Relaxed surfaces of SnGe8 (P-3)

Miller indices refer to the conventional cell with roughly a = 7.0 Å, c = 10.0 Å. A slab's termination, or an adsorbate's site, needn't be the most stable one. Unless it was free, the lattice is the bulk crystal's, which may come from another functional.

A (0001) slab (32 Ge and 4 Sn atoms), relaxed in r2SCAN+rVV10:
36
Lattice="7.0486 0 0 -3.5243 6.1043 0 0 0 31.7265" pbc="T T F"
Ge 0 0 6.725
Ge 3.524 2.035 7.307
Sn 0 4.07 7.612
Ge 2.145 0.152 7.967
Ge 5.845 1.782 7.967
Ge 2.583 4.17 7.967
Ge 2.352 0.007 10.457
Ge 5.867 2.033 10.457
Ge 2.354 4.064 10.457
Ge 1.166 2.033 11.26
Ge -2.347 4.079 11.26
Ge 1.181 6.097 11.26
Ge 1.069 2.021 13.718
Ge -2.309 4.168 13.718
Ge 1.24 6.02 13.718
Ge 0 4.07 14.482
Ge 0 0 14.61
Sn 3.524 2.035 14.623
Ge 0 0 17.116
Sn 0 4.07 17.104
Ge 3.524 2.035 17.245
Ge 2.284 0.085 18.009
Ge 5.833 1.936 18.009
Ge 2.455 4.084 18.009
Ge 2.343 0.007 20.467
Ge 5.871 2.026 20.467
Ge 2.359 4.072 20.467
Ge 1.17 2.04 21.269
Ge -2.343 4.071 21.269
Ge 1.173 6.098 21.269
Ge 0.941 1.934 23.759
Ge -2.32 4.322 23.759
Ge 1.379 5.953 23.759
Sn 3.524 2.035 24.115
Ge 0 4.07 24.42
Ge 0 0 25.002

A (10-10) slab (32 Ge and 4 Sn atoms), relaxed in r2SCAN+rVV10:
36
Lattice="7.0486 0 0 0 9.971 0 0 0 24.4538" pbc="T T F"
Ge 6.893 1.543 6.717
Ge 4.33 7.964 6.806
Ge 2.211 4.663 6.951
Sn 6.67 8.99 7.528
Ge 1.968 2.334 7.67
Ge 4.318 5.673 7.695
Ge 5.863 2.098 8.958
Ge 3.551 1.218 9.142
Ge 1.207 5.366 9.143
Ge 3.573 8.682 9.117
Ge 5.894 4.57 9.176
Ge 1.246 7.833 9.238
Ge 4.736 7.83 11.116
Sn 7.028 1.262 11.175
Ge 2.453 2.146 11.164
Ge 2.349 4.605 11.201
Ge 4.696 5.377 11.195
Ge 0.003 8.605 11.21
Ge 3.521 1.366 13.244
Ge 5.837 2.141 13.338
Ge 5.877 4.594 13.259
Ge 1.175 5.366 13.253
Ge 1.072 7.825 13.29
Sn 3.545 8.709 13.279
Ge 2.278 2.138 15.216
Ge 7 1.289 15.337
Ge 2.317 4.605 15.311
Ge 4.679 5.401 15.277
Ge 7.021 8.753 15.312
Ge 4.71 7.873 15.496
Ge 6.255 4.298 16.759
Ge 1.556 7.637 16.783
Sn 3.902 0.981 16.926
Ge 1.313 5.308 17.503
Ge 6.243 2.007 17.648
Ge 3.68 8.428 17.737

A (10-11) slab (32 Ge and 4 Sn atoms), relaxed in r2SCAN+rVV10:
36
Lattice="7.0486 0 0 3.5243 11.6911 0 0 0 24.2639" pbc="T T F"
Sn 2.64 8.136 7.055
Ge 5.173 0.37 8.074
Ge 4.053 4.38 8.108
Ge 3.574 10.502 8.194
Ge 4.726 6.763 8.287
Ge 5.866 2.743 8.5
Ge 7.266 7.442 8.705
Ge 1.416 3.558 8.764
Ge 6.075 11.384 8.841
Ge 8.207 5.624 10.107
Ge 7.068 9.494 10.109
Ge 2.36 1.768 10.209
Ge 9.343 10.458 10.436
Ge 3.526 6.239 10.478
Ge 4.67 2.483 10.749
Sn 3.543 8.532 11.818
Ge 5.88 0.728 11.946
Ge 4.555 4.586 11.968
Ge 1.168 1.401 12.318
Ge 6.018 9.234 12.296
Sn 7.03 5.288 12.446
Ge 5.903 11.338 13.515
Ge 1.23 3.363 13.828
Ge 7.047 7.581 13.786
Ge 4.689 0.362 14.055
Ge 3.505 4.327 14.155
Ge 9.415 8.197 14.157
Ge 4.498 2.437 15.423
Ge 9.157 10.263 15.5
Ge 3.307 6.379 15.559
Ge 4.707 11.078 15.764
Ge 5.847 7.058 15.977
Ge 6.999 3.318 16.07
Ge 1.875 1.76 16.19
Ge 6.52 9.44 16.156
Sn 7.933 5.685 17.209

A (11-20) slab (48 Ge and 6 Sn atoms), relaxed in r2SCAN+rVV10:
54
Lattice="9.971 0 0 0 12.2086 0 0 0 26.0103" pbc="T T F"
Ge 6.417 6.054 7.399
Ge 2.221 4.25 7.79
Ge 3.385 12.116 8.424
Ge 4.545 4.828 8.55
Ge 4.699 7.56 8.504
Ge 2.351 7.99 8.85
Ge 1.058 5.942 9.234
Ge 8.425 6.091 9.219
Sn 1.738 1.998 9.273
Ge 1.812 10.337 9.401
Ge 9.034 2.028 9.789
Sn 9.112 10.182 9.775
Ge 5.145 0.001 10.484
Ge 7.876 4.062 10.492
Ge 7.749 0.091 10.592
Ge 5.417 4.001 10.677
Ge 7.896 7.999 10.698
Ge 5.439 8.197 10.751
Ge 2.149 6.041 11.583
Ge 4.561 1.988 11.837
Ge 4.641 6.088 11.791
Ge 2.101 2.072 11.924
Ge 2.131 10.244 11.869
Ge 4.597 10.231 11.87
Ge 1.267 0.042 13.034
Ge 1.358 4.138 12.956
Sn 8.722 4.138 12.998
Sn 1.249 8.07 13.012
Ge 8.704 12.167 12.977
Ge 8.613 8.071 13.054
Ge 5.374 1.977 14.14
Ge 7.84 1.964 14.141
Ge 7.87 10.136 14.087
Ge 5.33 6.121 14.219
Ge 5.41 10.221 14.174
Ge 7.822 6.167 14.428
Ge 4.532 4.012 15.259
Ge 2.075 4.21 15.313
Ge 4.554 8.208 15.334
Ge 2.222 12.118 15.418
Ge 4.826 -0.001 15.526
Ge 2.095 8.146 15.518
Sn 0.859 2.027 16.235
Ge 0.937 10.18 16.221
Ge 8.159 1.871 16.609
Sn 8.233 10.21 16.738
Ge 1.546 6.118 16.792
Ge 8.913 6.267 16.776
Ge 7.62 4.219 17.16
Ge 5.272 4.648 17.506
Ge 5.426 7.38 17.461
Ge 6.586 0.092 17.586
Ge 7.75 7.958 18.221
Ge 3.554 6.155 18.611

A (10-12) slab (96 Ge and 12 Sn atoms), relaxed in r2SCAN+rVV10 with the first 42 atoms held:
108
Lattice="14.0972 0 0 0 15.7629 0 0 0 25.864" pbc="T T F"
Ge 4.745 14.49 10.883
Ge 11.793 14.49 10.883
Ge 2.341 9.216 11.001
Ge 9.389 9.216 11.001
Ge 0 4.019 11.085
Ge 7.049 4.019 11.085
Ge 0 14.903 11.543
Ge 7.049 14.903 11.543
Ge 4.708 9.706 11.626
Ge 11.756 9.706 11.626
Ge 2.304 4.432 11.745
Ge 9.352 4.432 11.745
Ge 1.067 12.831 12.238
Ge 8.116 12.831 12.238
Ge 3.524 2.372 12.284
Ge 10.573 2.372 12.284
Ge 5.885 7.637 12.291
Ge 12.934 7.637 12.291
Ge 5.812 3.001 12.914
Ge 12.86 3.001 12.914
Ge 1.177 8.145 12.901
Ge 8.226 8.145 12.901
Sn 3.524 13.401 12.922
Sn 10.573 13.401 12.922
Sn 0 0.793 13.567
Sn 7.049 0.793 13.567
Ge 2.347 6.049 13.588
Ge 9.395 6.049 13.588
Ge 4.761 11.193 13.575
Ge 11.81 11.193 13.575
Ge 4.688 6.557 14.198
Ge 11.736 6.557 14.198
Ge 0 11.822 14.205
Ge 7.049 11.822 14.205
Ge 2.457 1.363 14.251
Ge 9.506 1.363 14.251
Ge 1.22 9.762 14.744
Ge 8.269 9.762 14.744
Ge 5.865 4.488 14.863
Ge 12.914 4.488 14.863
Ge 3.524 15.054 14.946
Ge 10.573 15.054 14.946
Ge 10.228 9.401 7.235
Ge 3.144 9.572 7.17
Ge 12.827 14.451 7.255
Ge 2.632 3.708 7.582
Ge 12.092 1.269 8.161
Ge 6.888 6.997 8.157
Ge 13.996 7.078 8.18
Ge 5.276 8.947 8.222
Ge 0.991 13.977 8.221
Ge 12.401 9.002 8.318
Ge 9.6 11.806 8.287
Ge 2.668 12.045 8.27
Ge 10.169 2.914 8.357
Ge 7.711 13.452 8.425
Ge 4.474 2.456 8.622
Sn 0.371 2.511 8.894
Ge 9.193 7.818 8.946
Ge 2.239 7.905 8.928
Sn 7.277 2.352 8.969
Ge 5.029 12.902 9.039
Ge 11.76 12.946 8.977
Sn 3.433 5.497 9.589
Sn 10.524 5.458 9.585
Ge 8.263 15.68 9.575
Ge 1.361 0.158 9.708
Ge 12.991 10.896 9.73
Ge 5.904 10.745 9.76
Ge 3.65 0.831 10.33
Ge 10.548 0.846 10.267
Ge 5.939 6.114 10.306
Ge 13.028 6.13 10.308
Ge 1.271 11.349 10.323
Ge 8.216 11.281 10.37
Ge 3.492 10.169 15.418
Ge 8.212 5.033 15.543
Ge 1.143 5.145 15.524
Ge 10.517 10.257 15.463
Ge 5.89 15.368 15.633
Ge 12.941 15.442 15.72
Ge 2.411 3.089 16.11
Ge 4.554 8.095 16.125
Ge 11.576 8.134 16.142
Ge 9.405 2.879 16.216
Ge 6.962 13.168 16.24
Ge 0.015 13.264 16.244
Ge 11.872 3.364 16.85
Ge 4.764 3.517 16.833
Ge 9.136 14.289 16.837
Sn 6.948 8.997 16.916
Sn 13.976 9.059 16.936
Ge 2.404 14.082 16.919
Sn 4.115 11.99 17.215
Sn 11.04 12.219 17.246
Ge 7.935 0.977 17.38
Ge 1.312 1.433 17.527
Ge 5.415 1.154 17.597
Ge 0.792 6.521 17.622
Ge 7.82 6.473 17.6
Ge 10.402 6.506 17.634
Ge 3.403 6.506 17.654
Ge 12.935 1.188 17.758
Ge 6.529 11.512 18.229
Ge 13.504 11.64 18.18
Ge 3.051 0.09 18.636
Ge 5.335 5.227 18.631
Ge 12.309 5.212 18.555

A (11-21) slab (64 Ge and 8 Sn atoms), relaxed in r2SCAN+rVV10 with the first 27 atoms held:
72
Lattice="12.2086 0 0 -6.1043 10.5755 0 0 0 27.4266" pbc="T T F"
Ge -2.023 7.816 11.498
Ge 2.031 7.811 11.484
Ge 6.096 7.818 11.503
Ge 8.139 3.637 11.726
Ge 0 3.53 11.764
Sn 4.07 3.525 11.766
Ge 4.07 1.061 12.636
Ge 0 1.168 12.599
Sn 8.139 1.173 12.597
Ge -4.081 7.457 12.865
Ge 0.008 7.455 12.859
Ge 4.073 7.462 12.878
Ge 0.089 5.127 13.625
Ge 8.041 5.133 13.641
Ge 4.079 5.184 13.786
Ge 2.025 0.689 13.9
Ge 10.272 0.74 14.045
Ge 6.016 0.745 14.06
Ge -4.073 8.986 14.807
Ge -0.008 8.993 14.826
Ge 4.081 8.991 14.821
Ge 2.035 4.811 15.049
Sn -2.035 4.7 15.088
Ge 6.104 4.704 15.087
Sn 2.035 2.347 15.92
Ge 6.104 2.342 15.922
Ge 10.174 2.236 15.959
Ge 3.822 3.639 7.091
Ge -3.35 8.931 7.117
Ge 5.074 8.192 7.593
Ge -0.031 6.459 7.97
Ge -0.977 8.701 7.985
Ge 3.847 6.107 8.111
Sn -1.041 2.122 8.393
Ge 1.892 2.514 8.411
Ge -3.886 7.056 8.551
Ge 5.328 2.441 8.658
Ge 4.117 10.154 9.046
Ge 6.062 0.068 9.204
Sn -4.049 10.524 9.196
Ge 6.108 6.426 9.465
Ge -1.902 6.14 9.612
Ge 1.879 6.275 9.581
Ge 6.231 4.04 10.247
Ge -2 3.793 10.367
Ge 1.896 3.957 10.371
Ge 2.077 10.13 10.483
Ge -1.953 10.146 10.734
Ge 5.992 10.146 10.69
Ge 1.998 8.622 16.163
Ge 6.111 8.578 16.16
Ge -2.045 8.793 16.208
Ge 6.201 6.234 17.038
Ge 1.935 6.304 16.994
Ge -2.093 6.457 17.012
Ge 8.14 1.869 17.313
Ge 4.188 2.29 17.441
Ge -0.076 1.835 17.458
Ge 2.093 10.068 18.138
Ge -1.902 10.479 18.149
Ge 5.945 10.008 18.188
Ge -0.087 5.76 18.358
Ge 8.21 5.961 18.441
Sn 3.993 6.508 18.668
Ge -1.178 3.565 18.857
Ge 5.219 4.135 18.877
Ge -3.978 9.47 18.987
Sn 8.099 3.452 19.543
Ge -0.98 7.731 19.531
Ge 4.013 9.204 19.616
Ge 0.053 9.932 19.618
Ge -3.386 7.545 20.301

A (01-12) slab (48 Ge and 6 Sn atoms), relaxed in r2SCAN+rVV10 with the first 21 atoms held:
54
Lattice="7.0486 0 0 0 15.7629 0 0 0 25.7881" pbc="T T F"
Ge 0 4.016 10.925
Ge 2.361 9.204 11.001
Ge 4.761 14.479 11.121
Ge 5.812 6.012 11.558
Ge 1.163 11.287 11.678
Ge 3.524 0.712 11.754
Ge 1.22 0.147 12.29
Ge 3.524 5.52 12.3
Ge 5.871 10.791 12.298
Sn 0 2.363 12.95
Ge 2.457 7.649 12.895
Ge 4.708 12.867 12.968
Ge 4.591 1.807 13.645
Sn 0 7.093 13.591
Ge 2.341 12.352 13.573
Ge 3.524 3.936 14.24
Ge 1.177 14.427 14.243
Ge 5.828 9.308 14.251
Ge 3.524 8.744 14.787
Ge 5.885 13.932 14.863
Ge 1.237 3.444 14.982
Ge 1.756 9.935 7.234
Ge 6.611 4.796 7.267
Ge 2.72 0.418 7.654
Ge 4.308 11.226 8.236
Ge 6.906 11.243 8.184
Ge 4.684 6.086 8.265
Ge 2.082 5.979 8.357
Ge 0.619 0.896 8.793
Ge 6.143 2.918 8.909
Sn 3.404 13.726 8.954
Ge 1.191 8.236 9.057
Sn 3.558 2.23 9.59
Ge 5.828 7.765 9.706
Ge 1.016 12.811 9.734
Ge 4.664 9.873 10.343
Ge 2.364 4.527 10.356
Ge 7.023 14.924 10.405
Ge 4.766 0.29 15.548
Ge 2.303 10.781 15.517
Ge 0.01 5.409 15.721
Ge 2.425 15.438 16.114
Ge 6.978 10.319 16.194
Ge 4.698 4.755 16.261
Ge 1.602 1.854 16.836
Ge 5.878 12.532 16.875
Sn 3.827 7.255 17.009
Ge 1.041 7.161 17.141
Ge 4.29 2.475 17.413
Ge 6.273 0.909 17.62
Ge 1.775 13.685 17.708
Sn 3.457 11.549 17.861
Ge 6.335 8.634 18.06
Ge 6.659 14.248 18.655

A (2-1-14) slab (96 Ge and 12 Sn atoms), relaxed in r2SCAN+rVV10:
108
Lattice="12.2086 0 0 0 17.2671 0 0 0 24.6795" pbc="T T F"
Ge 1.902 3.445 6.658
Ge 5.904 3.1 6.833
Ge 10.293 3.299 6.875
Ge 6.253 9.261 6.935
Ge 0.185 11.195 6.858
Ge 7.941 11.177 6.912
Ge 0.05 16.669 7
Ge 4.129 16.656 7.017
Ge 8.19 16.67 7.011
Ge 3.96 4.447 7.543
Sn 10.148 9.893 7.543
Sn 8.023 4.525 7.59
Ge 0.001 4.607 7.712
Ge 1.922 9.718 7.797
Ge 4.25 10.384 7.783
Ge 2.082 15.513 7.835
Ge 6.165 15.505 7.816
Ge 10.247 15.501 7.809
Ge 8.12 0.756 9.135
Ge 10.163 2.131 9.099
Sn 2.019 2.258 9.128
Ge 12.104 0.614 9.201
Ge 4.198 0.673 9.173
Ge 6.134 2.232 9.211
Sn 4.084 6.439 9.241
Ge 8.038 6.587 9.242
Ge 6.09 8.137 9.193
Ge 0.051 12.122 9.237
Ge 8.192 12.14 9.222
Ge 12.12 6.45 9.347
Ge 10.12 7.876 9.262
Ge 2.047 13.574 9.274
Ge 6.187 13.605 9.342
Ge 10.218 13.579 9.303
Ge 1.896 7.886 9.375
Ge 4.131 12.245 9.365
Ge 2.051 15.186 11.187
Ge 4.084 16.533 11.177
Ge 6.097 3.615 11.284
Sn 10.137 3.577 11.299
Ge 8.021 5.153 11.272
Ge 10.147 9.336 11.28
Ge 6.113 9.352 11.33
Ge 12.195 10.726 11.272
Ge 8.134 10.779 11.272
Ge 10.308 15.034 11.321
Ge 0.018 16.581 11.299
Sn 8.163 16.568 11.32
Ge 2.017 3.668 11.367
Ge 0.051 5.12 11.415
Ge 2.03 9.356 11.374
Ge 4.094 10.753 11.353
Ge 6.027 15.039 11.35
Ge 4.066 4.998 11.457
Ge 8.143 12.275 13.223
Ge 6.182 2.235 13.329
Ge 8.115 6.521 13.326
Ge 6.095 7.921 13.349
Ge 10.178 7.918 13.305
Ge 12.157 12.153 13.264
Ge 10.192 13.606 13.313
Sn 4.045 0.705 13.36
Ge 12.19 0.693 13.381
Ge 1.9 2.239 13.359
Ge 0.013 6.548 13.408
Ge 4.075 6.494 13.408
Ge 2.062 7.937 13.4
Ge 4.188 12.12 13.408
Sn 2.072 13.696 13.381
Ge 6.112 13.658 13.395
Ge 8.125 0.741 13.502
Ge 10.158 2.088 13.492
Ge 6.021 3.668 15.337
Ge 8.078 5.028 15.315
Ge 10.313 9.388 15.304
Ge 0.089 10.823 15.333
Ge 1.991 3.695 15.377
Ge 10.161 3.7 15.406
Ge 12.158 5.152 15.443
Ge 2.088 9.398 15.417
Ge 4.171 10.686 15.438
Sn 8.125 10.834 15.439
Ge 4.016 5.134 15.457
Ge 6.118 9.136 15.487
Ge 6.075 15.042 15.469
Ge 4.088 16.518 15.544
Ge 8.011 16.6 15.506
Ge 0.105 16.66 15.478
Sn 10.189 15.015 15.551
Ge 2.046 15.142 15.581
Ge 10.127 1.76 16.844
Ge 1.962 1.772 16.87
Ge 6.044 1.768 16.864
Ge 7.958 6.89 16.897
Ge 10.287 7.556 16.883
Ge 12.207 12.666 16.968
Sn 2.06 7.38 17.136
Sn 4.185 12.748 17.09
Ge 8.248 12.827 17.136
Ge 4.019 0.603 17.668
Ge 8.079 0.618 17.663
Ge 12.159 0.604 17.679
Ge 5.956 8.013 17.744
Ge 4.268 6.097 17.767
Ge 12.023 6.079 17.822
Ge 1.916 13.975 17.804
Ge 6.305 14.173 17.847
Ge 10.307 13.829 18.021
